Relaxed structures from a DFT study of a free-standing 1.16 nm thick (100) film of TaP (I41md); 7 atomic layers

They can include metastable forms, forms that only their symmetry keeps from distorting, and reference structures, such as a clean host or a free molecule. Many lattices were held, and may come from another functional.

A film (14 P and 14 Ta atoms), relaxed in PBEsol:
28
Lattice="3.3248 0 0 0 11.3964 0 0 0 25" pbc="T T F"
P 0 4.549 7.528
P 1.662 7.555 7.563
Ta 0 0.271 7.653
Ta 1.662 2.709 7.682
Ta 1.662 5.662 9.087
P 1.662 10.505 9.131
Ta 0 8.531 9.155
P 0 1.936 9.33
P 0 4.788 10.833
P 1.662 7.584 10.811
Ta 1.662 2.891 10.902
Ta 0 11.374 10.855
P 0 1.885 12.5
Ta 1.662 5.711 12.5
Ta 0 8.521 12.5
P 1.662 10.415 12.5
Ta 1.662 2.891 14.098
Ta 0 11.374 14.145
P 0 4.788 14.167
P 1.662 7.584 14.189
P 0 1.936 15.67
Ta 0 8.531 15.845
Ta 1.662 5.662 15.913
P 1.662 10.505 15.869
Ta 0 0.271 17.347
Ta 1.662 2.709 17.318
P 1.662 7.555 17.437
P 0 4.549 17.472

A film (14 P and 14 Ta atoms), relaxed in r2SCAN:
28
Lattice="3.3248 0 0 0 11.3964 0 0 0 25" pbc="T T F"
P 0 4.553 7.456
P 1.662 7.563 7.522
Ta 0 0.296 7.604
Ta 1.662 2.706 7.635
Ta 1.662 5.668 9.043
Ta 0 8.517 9.127
P 1.662 10.502 9.088
P 0 1.933 9.303
P 0 4.787 10.81
P 1.662 7.574 10.802
Ta 0 11.374 10.838
Ta 1.662 2.888 10.886
P 0 1.883 12.5
Ta 1.662 5.705 12.5
Ta 0 8.517 12.5
P 1.662 10.415 12.5
Ta 1.662 2.888 14.114
P 0 4.787 14.19
P 1.662 7.574 14.198
Ta 0 11.374 14.162
P 0 1.933 15.697
Ta 0 8.517 15.873
P 1.662 10.502 15.912
Ta 1.662 5.668 15.957
Ta 0 0.296 17.396
Ta 1.662 2.706 17.365
P 0 4.553 17.544
P 1.662 7.563 17.478

A film (14 P and 14 Ta atoms, net moment 1 μB), relaxed in r2SCAN:
28
Lattice="3.3248 0 0 0 11.3964 0 0 0 25" pbc="T T F"
P 0 4.566 7.46
P 1.662 7.565 7.519
Ta 0 0.273 7.607
Ta 1.662 2.729 7.64
Ta 1.662 5.672 9.049
Ta 0 8.515 9.126
P 1.662 10.496 9.096
P 0 1.931 9.294
P 0 4.782 10.812
P 1.662 7.574 10.803
Ta 0 11.376 10.838
Ta 1.662 2.882 10.879
P 0 1.882 12.5
Ta 1.662 5.702 12.5
Ta 0 8.518 12.5
P 1.662 10.417 12.5
Ta 1.662 2.882 14.121
P 0 4.782 14.188
P 1.662 7.574 14.197
Ta 0 11.376 14.162
P 0 1.931 15.706
Ta 0 8.515 15.874
P 1.662 10.496 15.904
Ta 1.662 5.672 15.951
Ta 0 0.273 17.393
Ta 1.662 2.729 17.36
P 0 4.566 17.54
P 1.662 7.565 17.481
